Relaxed structures: PtSeS on MoSeS

In the stack, the two sheets are strained by up to about 3% to share a cell.

The stack (Mo9Pt7S16Se16), relaxed in r2SCAN+rVV10:
48
Lattice="9.6309 0 0 -4.8155 8.3406 0 0 0 23.1146" pbc="T T F"
Se 0.001 1.854 6.987
Se 3.211 1.853 6.99
Se 6.42 1.854 6.989
Se -1.604 4.634 6.99
Se 1.605 4.634 6.99
Se 4.815 4.633 6.99
Se -3.21 7.413 6.988
Se 0 7.413 6.99
Se 3.21 7.414 6.987
Mo 6.419 0.002 8.692
Mo -1.604 2.781 8.692
Mo 1.607 2.78 8.693
Mo 4.815 2.781 8.695
Mo 0.001 5.561 8.696
Mo 3.21 5.561 8.694
Mo 6.42 5.559 8.695
Mo -1.606 8.34 8.695
Mo 4.815 8.339 8.689
S 0.004 1.85 10.215
S 3.211 1.85 10.23
S 6.424 1.859 10.225
S -1.602 4.633 10.23
S 1.606 4.633 10.23
S 4.813 4.634 10.232
S -3.215 7.409 10.225
S -0.001 7.416 10.231
S 3.205 7.418 10.219
S 0.309 5.729 13.55
S 5.81 0.961 13.556
S -0.383 2.16 13.563
S 3.062 3.35 13.552
S 6.498 4.539 13.552
S 3.754 6.915 13.56
S -2.436 8.119 13.556
Pt 0.311 0.17 14.761
Pt 3.75 1.362 14.763
Pt 7.188 2.554 14.763
Pt 0.998 3.746 14.761
Pt 4.438 4.935 14.764
Pt -1.753 6.127 14.759
Pt 1.685 7.318 14.761
Se 7.877 0.567 16.095
Se 1.685 1.759 16.097
Se 5.125 2.95 16.099
Se -1.066 4.142 16.095
Se 2.373 5.333 16.097
Se 5.815 6.525 16.096
Se -0.378 7.716 16.095
